Relaxed structures: HfMn4P2

Films of HfMn4P2 were cut with (001) or (100) faces. Each has the bulk's composition, and bare surfaces. Indices refer to the conventional cell of the ordered crystal (P42/mnm). The in-plane lattice was held at the bulk's, and all atoms relaxed.

HfMn4P2 (P42/mnm), relaxed in r2SCAN:
{"group": "P4_2/mnm", "cell": {"a": 6.782, "c": 3.628}, "sites": [["Hf", "2a", 0, 0, 0], ["Mn", "8i", 0.0847, 0.3444, 0.5], ["P", "4f", 0.2148, 0.7852, 0.5]]}

The (001) surface of HfMn4P2 (P42/mnm), 9.0 Å film, relaxed in PBEsol:
35
Lattice="6.7657 0 0 0 6.7657 0 0 0 20.2181" pbc="T T F"
P 5.269 1.497 6.386
P 1.497 5.269 6.386
Mn 2.492 0.52 6.523
Mn 0.52 2.492 6.523
Mn 6.246 4.274 6.523
Mn 4.274 6.246 6.523
Hf 3.383 3.383 6.726
Hf 0 0 8.21
Mn 3.965 1.041 8.33
P 1.908 1.908 8.265
Mn 5.725 2.801 8.33
Mn 1.041 3.965 8.33
P 4.858 4.858 8.265
Mn 2.801 5.725 8.33
Mn 2.336 0.589 10.109
P 5.352 1.414 10.109
Mn 0.589 2.336 10.109
Hf 3.383 3.383 10.109
Mn 6.176 4.429 10.109
P 1.414 5.352 10.109
Mn 4.429 6.176 10.109
Mn 3.965 1.041 11.888
Mn 5.725 2.801 11.888
Mn 1.041 3.965 11.888
Mn 2.801 5.725 11.888
Hf 0 0 12.008
P 1.908 1.908 11.954
P 4.858 4.858 11.954
Hf 3.383 3.383 13.493
Mn 2.492 0.52 13.695
Mn 0.52 2.492 13.695
Mn 6.246 4.274 13.695
Mn 4.274 6.246 13.695
P 5.269 1.497 13.832
P 1.497 5.269 13.832

The (001) surface of HfMn4P2 (P42/mnm), 9.0 Å film, relaxed in r2SCAN:
35
Lattice="6.7826 0 0 0 6.7826 0 0 0 20.2181" pbc="T T F"
P 5.284 1.498 6.363
P 1.498 5.284 6.363
Mn 2.507 0.515 6.507
Mn 0.515 2.507 6.507
Mn 6.268 4.275 6.507
Mn 4.275 6.268 6.507
Hf 3.391 3.391 6.699
Hf 0 0 8.196
Mn 3.975 1.044 8.323
P 1.917 1.917 8.252
Mn 5.738 2.808 8.323
Mn 1.044 3.975 8.323
P 4.866 4.866 8.252
Mn 2.808 5.738 8.323
Mn 2.335 0.592 10.109
P 5.368 1.415 10.109
Mn 0.592 2.335 10.109
Hf 3.391 3.391 10.109
Mn 6.191 4.447 10.109
P 1.415 5.368 10.109
Mn 4.447 6.191 10.109
Mn 3.975 1.044 11.895
Mn 5.738 2.808 11.895
Mn 1.044 3.975 11.895
Mn 2.808 5.738 11.895
Hf 0 0 12.022
P 1.917 1.917 11.966
P 4.866 4.866 11.966
Hf 3.391 3.391 13.519
Mn 2.507 0.515 13.711
Mn 0.515 2.507 13.711
Mn 6.268 4.275 13.711
Mn 4.275 6.268 13.711
P 5.284 1.498 13.855
P 1.498 5.284 13.855

The (100) surface of HfMn4P2 (P42/mnm), 10.1 Å film, spin-polarized, relaxed in PBEsol (doubtful):
21
Lattice="6.7657 0 0 0 3.6083 0 0 0 22.6759" pbc="T T F"
P 5.748 1.804 6.52
Mn 4.267 0 6.895
Mn 2.208 1.804 7.286
Hf 0.041 0 8.117
Mn 4.446 1.804 8.435
Mn 2.798 0 8.873
P 1.466 1.804 9.481
P 4.796 0 9.867
Mn 6.159 1.804 10.298
Mn 1.056 0 10.787
Hf 3.383 1.804 11.338
Mn 5.71 0 11.889
Mn 0.607 1.804 12.378
P 1.969 0 12.809
P 5.3 1.804 13.195
Mn 3.968 0 13.803
Mn 2.319 1.804 14.241
Hf 6.724 0 14.559
Mn 4.557 1.804 15.39
Mn 2.499 0 15.781
P 1.018 1.804 16.156
